Relaxed point defects in Cu2CdGeTeS3 (Cm)

Each is one defect in a periodic cell, named by the atoms that it adds and removes. Nearby atoms may have rearranged, and its site needn't be the most stable one. Unless it was free, the lattice is the bulk crystal's, which may come from another functional.

Ge in place of one S atom (Cd6Cu12Ge7S17Te6, charge -1, atomic moments summing to 0.7 μB), loosely relaxed in r2SCAN:
48
Lattice="3.8823 -7.9912 -5.4265 4.15 -7.9912 5.4263 -8.0323 -7.9912 0.0001" pbc="T T T"
Ge -2.119 -13.762 -4.594
S 1.852 -9.803 -4.264
Cd -2.119 -15.847 -3.096
Ge -2.301 -11.986 -2.964
Cd 1.988 -11.992 -2.879
Ge 1.793 -8.007 -2.847
S -0.015 -16.021 -1.471
S 4.083 -12.024 -1.41
S -3.971 -11.91 -1.356
S 0.044 -7.996 -1.408
Te 3.8 -15.994 -1.306
Te -0.282 -11.967 -1.31
Te -4.22 -8.01 -1.316
Te 3.794 -7.986 -1.256
Te -0.241 -4.031 -1.325
Te -0.18 -20.083 -1.217
Cu -0.12 -22.376 -0.051
Cu -0.004 -14.212 -0.058
Cu -3.847 -5.764 -0.066
Cu 4.013 -18.201 0.036
Cu 0.054 -17.783 -0.013
Cu 4.004 -13.802 0.036
Cu -3.979 -13.735 0
Cu 4.105 -10.213 -0.019
Cu -0.018 -9.783 0.02
Cu 0.056 -6.218 0.036
Cu -0.023 -1.849 0.035
Cu -4.034 -10.158 0.097
S 2.043 -10.149 1.033
S -1.975 -17.803 1.121
S -2.004 -14.19 1.121
S 1.957 -13.749 1.096
S -1.961 -6.191 1.143
S 2.032 -5.77 1.136
S 2.013 -18.042 1.172
S 5.986 -14.198 1.169
S -6.068 -10.187 1.17
S -2.026 -9.794 1.169
Cd 2.114 -7.991 2.398
Cd -1.827 -19.971 2.54
Ge -2.077 -15.998 2.521
Cd 2.162 -15.884 2.482
Cd -1.854 -12.007 2.506
Ge 1.916 -11.915 2.478
Ge -2.123 -7.988 2.563
Ge 1.947 -3.982 2.561
S 4.168 -8.127 3.927
S 0.222 -11.984 3.991

Ge in place of one Te atom (Cd6Cu12Ge7S18Te5, charge -2), loosely relaxed in r2SCAN:
48
Lattice="3.8823 -7.9912 -5.4265 4.15 -7.9912 5.4263 -8.0323 -7.9912 0.0001" pbc="T T T"
S 1.856 -9.79 -4.266
S -2.233 -14.021 -4.026
Ge -2.235 -12.077 -2.851
Cd 2.029 -11.963 -2.926
Ge 1.828 -7.975 -2.797
Cd -2.326 -16.369 -2.411
S -0.108 -7.864 -1.591
S 0.078 -16.033 -1.417
S -3.976 -12.003 -1.395
S 4.117 -12.027 -1.424
Te -0.343 -3.938 -1.4
Te -0.201 -20.038 -1.31
Te 3.874 -16.071 -1.327
Te -0.219 -11.97 -1.262
Te -4.232 -8.036 -1.285
Ge 3.522 -7.828 -1.051
Cu 4.478 -10.002 -0.44
Cu 0.032 -9.628 -0.184
Cu -0.102 -6.121 -0.065
Cu 4.054 -18.283 0.011
Cu 0.089 -17.812 0.009
Cu 0.029 -14.215 -0.002
Cu -4.037 -13.796 0.018
Cu 4.035 -13.842 0.01
Cu -0.011 -1.812 0.013
Cu 0.05 -22.245 0.071
Cu -3.951 -10.227 0.074
Cu -4.15 -5.925 0.205
S 2.371 -9.465 0.346
S 2.027 -18.289 1.141
S -1.913 -17.8 1.146
S -2.007 -14.181 1.121
S 6.033 -14.199 1.145
S 2.001 -13.774 1.087
S -6.008 -10.175 1.142
S -1.925 -9.812 1.128
S 1.932 -5.735 1.075
S -2.042 -6.206 1.181
Cd 2.022 -15.965 2.318
Ge 1.679 -11.728 2.369
Cd 2.189 -7.973 2.361
Ge -2.08 -15.98 2.537
Cd 6.097 -12.025 2.541
Ge 1.936 -4.01 2.497
Cd -1.783 -11.993 2.557
Ge -2.069 -8.02 2.554
S -3.837 -16.002 3.981
S 0.146 -12.184 4.157

Ge in place of one Cu atom (Cd6Cu11Ge7S18Te6, charge +3), loosely relaxed in r2SCAN:
48
Lattice="3.8823 -7.9912 -5.4265 4.15 -7.9912 5.4263 -8.0323 -7.9912 0.0001" pbc="T T T"
S -2.195 -13.81 -4.311
S 1.842 -9.803 -4.303
Cd 2.002 -12.015 -2.96
Cd -2.01 -16.089 -2.93
Ge -2.256 -11.897 -2.849
Ge 1.815 -8.082 -2.842
S 0.045 -16.018 -1.453
Te -0.197 -19.827 -1.363
S -3.978 -12.005 -1.413
S 4.059 -12 -1.429
S 0.066 -7.996 -1.433
Te 3.773 -16.002 -1.282
Te -0.231 -12.017 -1.305
Te -4.223 -8.03 -1.294
Te 3.815 -7.972 -1.285
Te -0.221 -4.011 -1.289
Ge -0.049 -22.079 -0.099
Cu 4.034 -18.221 -0.018
Cu 0.038 -14.233 -0.013
Cu -4.028 -13.765 0.027
Cu 4.031 -13.777 -0.018
Cu -3.997 -10.23 0.024
Cu 4.021 -10.203 -0.022
Cu -0.002 -9.782 0.004
Cu -0.018 -6.233 0.031
Cu -4.048 -5.825 -0.033
Cu -0.024 -1.824 0.046
Cu 0.026 -17.676 0.112
S 2.027 -18.167 1.111
S -2.051 -17.73 1.113
S -2.008 -14.15 1.086
S 6.008 -14.137 1.148
S 2.017 -13.779 1.115
S -6.025 -10.242 1.104
S 2.01 -10.207 1.094
S -2.025 -9.778 1.109
S -2.054 -6.197 1.108
S 1.993 -5.839 1.132
Cd -1.735 -11.969 2.389
Cd 2.055 -8.043 2.446
Cd -1.876 -19.83 2.549
Cd 2.169 -15.951 2.466
Ge -2.006 -15.919 2.485
Ge 1.938 -11.986 2.523
Ge -2.087 -7.985 2.522
Ge 1.834 -4.04 2.487
S 0.204 -12.013 3.991
S -3.832 -16.027 4.054

Ge in place of one Cu atom (Cd6Cu11Ge7S18Te6, charge +1), loosely relaxed in r2SCAN:
48
Lattice="3.8823 -7.9912 -5.4265 4.15 -7.9912 5.4263 -8.0323 -7.9912 0.0001" pbc="T T T"
S 1.858 -9.747 -4.312
S -1.903 -13.624 -4.199
Cd 1.996 -11.976 -2.997
Cd -1.967 -15.908 -2.94
Ge 1.715 -7.993 -2.861
Ge -2.13 -11.846 -2.837
S 4.046 -11.972 -1.458
S -3.928 -11.947 -1.459
S 0.066 -16.058 -1.423
S 0.017 -8.045 -1.387
Te 3.802 -15.954 -1.327
Te -4.342 -7.953 -1.265
Te 3.778 -7.942 -1.344
Te -0.224 -4.029 -1.279
Te -0.212 -20.155 -1.203
Te -0.153 -11.971 -1.242
Cu 3.836 -13.733 -0.05
Cu 4.058 -10.168 -0.052
Cu 4.042 -18.151 -0.012
Cu 0.075 -17.835 0.015
Cu -0.019 -14.235 -0.044
Cu -3.986 -13.732 -0.041
Cu -4.009 -10.187 0.008
Cu 0.052 -6.249 0.008
Cu -3.876 -5.698 -0.026
Cu -0.026 -9.794 0.072
Cu 0.031 -1.812 0.065
Ge -0.028 -22.616 0.176
S -1.98 -17.79 1.034
S 2.057 -18.083 1.146
S -2.024 -14.166 1.08
S 2.032 -10.218 1.051
S -1.961 -6.212 1.113
S 2.033 -5.737 1.07
S 5.748 -14.124 1.196
S 1.913 -13.783 1.157
S -5.991 -10.174 1.19
S -2.045 -9.817 1.159
Cd 1.985 -7.984 2.266
Ge -2.086 -15.998 2.423
Cd -1.867 -19.874 2.527
Cd -1.86 -12.016 2.5
Ge 1.941 -11.952 2.517
Ge -2.091 -7.998 2.535
Cd 2.09 -15.923 2.554
Ge 1.915 -4.016 2.554
S 4.091 -8.287 3.701
S 0.208 -11.937 3.972

Ge in place of one Cd atom (Cd5Cu12Ge7S18Te6, charge +2), loosely relaxed in r2SCAN:
48
Lattice="3.8823 -7.9912 -5.4265 4.15 -7.9912 5.4263 -8.0323 -7.9912 0.0001" pbc="T T T"
S 1.88 -9.786 -4.367
S -2.119 -13.939 -4.256
Cd 2.03 -11.991 -3.015
Ge 1.818 -7.984 -2.99
Ge -1.984 -15.984 -2.945
Ge -2.236 -11.971 -2.876
S -0.061 -15.99 -1.532
S 4.062 -11.983 -1.45
S 0.131 -8.011 -1.476
S -3.989 -12.005 -1.445
Te -4.213 -7.991 -1.369
Te 3.917 -7.984 -1.385
Te -0.187 -19.991 -1.297
Te 3.707 -15.979 -1.33
Te -0.198 -11.992 -1.344
Te -0.204 -4.005 -1.322
Cu -0.036 -17.743 -0.063
Cu 0.087 -22.217 0.007
Cu 4.021 -18.191 -0.039
Cu -0.014 -14.217 -0.049
Cu -4.021 -13.781 0.001
Cu 4.009 -13.773 -0.03
Cu -4.041 -10.186 -0.041
Cu 3.994 -10.166 -0.018
Cu -0.005 -9.782 -0.037
Cu 0.058 -6.219 -0.046
Cu -4.043 -5.793 -0.038
Cu 0.073 -1.803 0.01
S -2.001 -6.185 1.035
S 1.979 -18.227 1.051
S -2.033 -17.763 1.099
S -2.016 -14.173 1.096
S 6.04 -14.176 1.054
S 1.987 -13.778 1.084
S 1.985 -10.151 1.098
S -2.03 -9.8 1.066
S 1.995 -5.788 1.115
S -5.986 -10.057 1.172
Cd -1.874 -19.968 2.422
Cd 2.203 -15.992 2.421
Cd -1.85 -11.973 2.445
Ge -2.099 -7.981 2.412
Ge -2.088 -15.968 2.503
Ge 1.931 -11.971 2.499
Cd 2.128 -7.997 2.514
Ge 1.938 -4.012 2.566
S -3.813 -16.004 3.966
S 0.196 -11.993 3.965
